Relaxed surfaces of HfBi3Ta11GeO36 (P1)

Miller indices refer to the conventional cell with roughly a = 10.5 Å, b = 7.4 Å, c = 8.2 Å, alpha = 90.0°, beta = 92.7°, gamma = 90.0°. A slab's termination, or an adsorbate's site, needn't be the most stable one. Unless it was free, the lattice is the bulk crystal's, which may come from another functional.

A (10-1) slab (6 Bi, 2 Ge, 2 Hf, 72 O and 22 Ta atoms), relaxed in r2SCAN with the first 44 atoms held:
104
Lattice="7.466 0 0 0.0313 13.0641 0 0 0 27.6862" pbc="T T F"
O 3.738 3.248 11.47
Bi 0.102 6.604 11.511
O 0.058 12.723 11.783
Ta 1.817 3.601 11.902
Ta 5.667 3.571 11.869
O 2.327 11.155 11.922
O 5.171 11.158 11.88
O 7.47 4.31 12.087
Ta 5.729 13.022 12.15
Ta 2.012 13.057 12.301
O 1.448 1.89 12.444
O 3.747 8.787 12.351
Ta 1.909 9.445 12.443
Ta 5.586 9.454 12.42
O 6.015 1.882 12.495
O 3.77 0.299 12.743
Bi 3.79 6.379 12.74
O 7.476 9.974 12.929
O 1.582 7.516 13.308
O 5.885 7.508 13.278
O 2.328 4.44 13.548
O 5.167 4.488 13.527
O 6.164 12.468 14.138
O 1.396 12.563 14.173
O 2.025 9.834 14.447
O 5.45 9.812 14.438
O 3.743 7.508 14.882
Hf 7.48 10.822 14.916
O 7.473 3.794 15.039
O 5.225 2.167 15.211
O 2.215 2.063 15.294
Ta 1.799 7.696 15.321
Ta 5.685 7.791 15.26
O 7.482 8.641 15.448
Ta 1.921 3.909 15.469
Ta 5.636 4.102 15.455
O 3.691 12.8 15.581
Ta 5.517 0.426 15.698
O 1.496 5.967 15.728
O 6.021 6.041 15.702
Ge 1.849 0.352 15.763
O 3.746 4.372 15.894
Bi 3.652 10.518 15.932
O 0.011 0.793 16.095
O 6.252 4.395 7.58
O 6.065 1.448 7.818
O 1.446 1.471 7.87
O 1.568 4.214 7.875
O 3.732 13.017 7.857
O 2.143 7.211 8.186
O 5.419 7.24 8.211
O 2.157 10.763 8.308
O 5.388 10.819 8.299
Hf 7.33 2.894 8.421
O 0.04 9.034 8.403
O 7.488 12.394 8.458
Ta 1.899 12.685 8.546
Ta 5.568 12.806 8.484
Bi 3.063 2.759 8.718
O 3.717 5.048 8.843
Ta 5.595 5.495 8.941
Ta 1.907 8.962 8.91
Ta 5.64 9.043 8.906
Ge 1.91 5.633 8.963
O 0.089 5.945 9.392
O 3.777 8.966 9.419
O 6.064 3.455 9.922
O 1.358 2.993 10.026
O 5.262 0.204 10.241
O 2.217 0.115 10.272
O 1.402 8.662 10.731
O 6.155 8.724 10.723
O 2.117 5.586 10.853
O 5.397 5.707 10.982
O 1.48 11.41 16.469
O 6.066 11.41 16.489
O 2.293 8.423 17.048
O 5.191 8.411 17.032
O 1.488 3.866 17.402
O 5.985 3.903 17.39
O 2.13 0.601 17.606
O 5.28 0.613 17.638
O 3.76 11.29 18.049
Bi 0.139 1.573 18.329
Ta 5.66 11.714 18.612
Ta 1.902 11.743 18.657
O 0.038 12.42 18.742
O 7.479 7.96 18.894
Ta 1.94 8.168 18.894
Ta 5.545 8.156 18.869
Ta 1.819 4.373 19.163
Ta 5.684 4.372 19.166
O 2.121 6.341 19.301
O 5.363 6.333 19.281
O 5.946 10.03 19.347
Bi 3.849 1.345 19.418
O 3.743 4.188 19.376
O 1.572 10.039 19.371
O 3.753 8.483 19.512
O 0.012 4.748 19.743
O 1.647 2.607 19.817
O 5.811 2.616 19.853
O 2.449 12.744 20.049
O 5.113 12.708 20.04

A (20-1) slab (9 Bi, 3 Ge, 3 Hf, 108 O and 33 Ta atoms), relaxed in r2SCAN with the first 52 atoms held:
156
Lattice="7.466 0 0 0.05 19.1277 0 0 0 27.7543" pbc="T T F"
Bi 3.639 3.185 12.034
Bi 3.808 12.664 12.138
O 2.347 10.564 12.223
O 5.185 10.617 12.22
O 2.308 0.978 12.325
O 5.173 1.008 12.317
O 3.678 5.447 12.497
O 3.766 15.057 12.608
Ta 5.535 6.054 12.846
O 1.448 3.914 12.904
O 6.06 3.864 12.921
Ge 1.867 5.962 12.881
Ta 1.928 15.642 12.923
Ta 5.604 15.658 12.905
O 2.234 7.73 13.035
O 5.244 7.856 12.994
O 5.904 13.535 13.034
O 2.345 17.427 13.028
O 5.19 17.444 12.99
O 1.6 13.533 13.065
O 0.03 6.26 13.346
O 0.026 9.441 13.397
O 0.076 18.945 13.442
O 7.495 15.969 13.563
Ta 1.94 9.4 13.84
Ta 5.654 9.586 13.894
Ta 5.748 19.098 13.89
Ta 2.03 19.079 14.043
O 3.738 3.292 14.394
O 3.765 9.686 14.399
O 3.762 12.979 14.539
O 3.77 0.085 14.565
O 1.448 1.681 14.836
O 2.135 5.608 14.753
O 5.323 5.601 14.777
O 1.515 11.24 14.797
O 6.039 11.318 14.798
O 6.015 1.656 14.881
Ta 1.817 3.473 14.922
Ta 5.667 3.456 14.88
O 2.043 15.311 14.937
O 5.469 15.294 14.921
Ta 1.818 13.003 15.015
Ta 5.704 13.113 14.991
O 7.47 4.074 15.341
O 7.501 13.845 15.462
Bi 0.102 6.426 15.596
O 1.43 8.529 15.606
O 6.07 8.582 15.596
O 6.182 17.889 15.562
O 1.414 17.966 15.628
Hf 7.499 16.075 15.721
Bi 3.691 9.643 7.604
Bi 3.723 19.043 7.687
O 5.14 8.007 7.751
O 2.372 17.459 7.812
O 3.699 2.894 7.875
O 2.323 8.02 7.86
O 3.745 12.467 7.862
O 5.202 17.579 7.874
O 5.335 5.107 8.173
O 2.148 5.101 8.307
O 2.192 14.532 8.418
O 5.371 14.673 8.36
O 5.859 1.344 8.542
O 5.807 10.782 8.475
O 1.742 10.909 8.474
Ta 5.559 12.797 8.512
O 1.595 1.301 8.577
Ta 1.912 3.275 8.582
Ta 5.476 3.282 8.577
Ge 2.025 12.752 8.578
O 0.079 12.976 8.608
O 7.441 3.605 8.936
O 0.018 6.659 8.866
O 0.052 16.252 8.929
Ta 5.573 6.847 9.093
Ta 1.9 6.859 9.244
Ta 1.962 16.248 9.197
Ta 5.629 16.376 9.252
O 3.773 6.723 9.837
O 3.755 9.977 9.816
O 3.723 0.575 9.916
O 3.784 16.372 9.915
O 6.012 8.415 10.33
O 5.295 12.587 10.323
O 1.521 18.045 10.34
Ta 5.704 0.735 10.448
O 2.082 3.143 10.412
O 5.289 3.145 10.397
O 1.48 8.472 10.37
Ta 5.699 10.192 10.353
Ta 1.81 10.264 10.387
O 2.213 12.527 10.377
O 6.089 18.117 10.365
Ta 1.747 0.664 10.482
O 7.474 10.887 10.717
O 7.458 1.583 10.881
O 6.146 5.601 11.056
O 1.348 5.658 11.117
O 1.43 15.33 11.104
O 6.121 15.383 11.103
Hf 0.016 4.015 11.247
Bi 0.151 13.425 11.17
Bi 3.786 5.596 16.502
Bi 3.712 15.201 16.524
O 5.153 3.837 16.7
O 2.351 3.857 16.702
O 2.375 13.341 16.825
O 5.153 13.391 16.818
O 3.676 17.897 17.07
O 3.757 8.239 17.185
O 2.238 1.154 17.436
Ta 1.993 8.943 17.418
Ta 5.521 8.95 17.402
O 5.197 10.718 17.443
O 1.291 15.865 17.43
O 6.083 16.083 17.434
Ta 5.481 18.487 17.353
Ge 1.927 18.569 17.372
O 5.208 1.153 17.484
O 2.319 10.707 17.477
O 1.615 6.66 17.641
O 5.867 6.657 17.653
O 7.484 9.251 17.866
O 0.059 18.779 17.862
O 0.015 2.929 18.009
O 0.037 12.367 17.996
Ta 1.892 2.681 18.556
Ta 5.65 2.792 18.616
Ta 1.867 12.304 18.703
Ta 5.66 12.301 18.665
O 3.75 3.063 18.93
O 3.77 12.399 19.074
O 2.017 17.883 19.095
Ta 1.731 15.905 19.211
Ta 5.712 15.911 19.245
O 5.48 17.919 19.227
O 3.747 15.764 19.252
O 1.895 8.544 19.389
O 5.61 8.546 19.398
O 1.614 4.613 19.458
O 5.888 4.63 19.498
Ta 1.806 6.417 19.47
Ta 5.674 6.459 19.479
O 5.91 14.066 19.51
O 1.637 14.048 19.563
O 3.746 6.457 19.804
Hf 0.027 9.505 19.843
O 1.456 1.637 20.012
O 6.071 1.652 19.994
O 1.323 11.061 20.004
O 6.193 11.065 19.976
Bi 0.046 0.027 20.052
O 7.478 16.26 20.062
O 7.483 6.961 20.26
